Relaxed surfaces of ErLiHg2 (Fm-3m)

Miller indices refer to the conventional cell with roughly a = 7.0 Å. A slab's termination, or an adsorbate's site, needn't be the most stable one. Unless it was free, the lattice is the bulk crystal's, which may come from another functional.

A (110) slab (6 Er, 12 Hg and 6 Li atoms), relaxed in r2SCAN:
24
Lattice="4.9374 0 0 0 6.9826 0 0 0 27.6235" pbc="T T F"
Er 0 0 7.566
Hg 2.469 1.723 7.696
Li 0 3.491 7.706
Hg 2.469 5.26 7.696
Hg 0 1.704 10.028
Hg 0 5.278 10.028
Er 2.469 3.491 10.113
Li 2.469 0 10.19
Er 0 0 12.545
Li 0 3.491 12.526
Hg 2.469 1.753 12.602
Hg 2.469 5.23 12.602
Hg 0 1.738 15.021
Hg 0 5.244 15.021
Li 2.469 0 15.098
Er 2.469 3.491 15.078
Li 0 3.491 17.434
Er 0 0 17.511
Hg 2.469 1.787 17.595
Hg 2.469 5.195 17.595
Li 2.469 0 19.918
Hg 0 1.769 19.927
Hg 0 5.214 19.927
Er 2.469 3.491 20.058

A (111) slab (4 Er, 8 Hg and 4 Li atoms), relaxed in r2SCAN with the first 6 atoms held:
16
Lattice="4.9374 0 0 -2.4687 4.2759 0 0 0 30.3977" pbc="T T F"
Hg 0 0 12.679
Er 0 2.851 13.687
Hg 2.469 1.425 14.695
Li 0 0 15.703
Hg 0 2.851 16.711
Er 2.469 1.425 17.718
Li 0 2.851 7.739
Hg 2.469 1.425 8.728
Er 0 0 9.661
Hg 0 2.851 10.65
Li 2.469 1.425 11.701
Hg 0 0 18.772
Li 0 2.851 19.581
Hg 2.469 1.425 20.766
Er 0 0 21.741
Hg 0 2.851 22.398

A (331) slab (14 Er, 28 Hg and 14 Li atoms), relaxed in r2SCAN:
56
Lattice="4.9374 0 0 0 21.5217 0 0 0 26.4934" pbc="T T F"
Li 0 3.405 7.733
Hg 2.469 1.708 8.066
Er 0 0.047 8.421
Hg 0 12.239 8.395
Er 2.469 10.631 8.53
Hg 0 8.934 8.911
Hg 2.469 19.929 8.912
Li 2.469 7.322 9.342
Li 0 18.199 9.285
Hg 0 5.713 9.581
Hg 2.469 16.51 9.642
Er 2.469 3.962 9.998
Er 0 14.773 9.966
Hg 0 2.235 10.443
Hg 2.469 13.034 10.371
Li 2.469 0.591 10.933
Li 0 11.265 11.071
Hg 0 20.426 11.184
Hg 2.469 9.591 11.284
Er 2.469 18.712 11.629
Er 0 7.88 11.697
Hg 2.469 6.165 12.044
Hg 0 16.994 11.987
Li 2.469 15.316 12.441
Li 0 4.517 12.49
Hg 0 13.659 12.742
Hg 2.469 2.87 12.797
Er 0 1.133 13.247
Er 2.469 11.894 13.247
Hg 2.469 20.917 13.696
Hg 0 10.128 13.752
Li 0 19.27 14.004
Li 2.469 8.471 14.053
Hg 2.469 17.622 14.45
Hg 0 6.793 14.507
Er 0 15.907 14.796
Er 2.469 5.075 14.864
Hg 2.469 14.196 15.209
Hg 0 3.361 15.31
Li 0 12.522 15.423
Li 2.469 1.674 15.56
Hg 0 0.03 16.051
Hg 2.469 10.753 16.123
Er 0 9.014 16.527
Er 2.469 19.826 16.495
Hg 2.469 7.277 16.851
Hg 0 18.074 16.912
Li 0 5.588 17.208
Li 2.469 16.465 17.151
Hg 2.469 3.859 17.581
Hg 0 14.853 17.582
Er 2.469 13.156 17.964
Er 0 2.218 18.072
Hg 0 11.548 18.098
Hg 2.469 0.558 18.427
Li 0 20.383 18.76
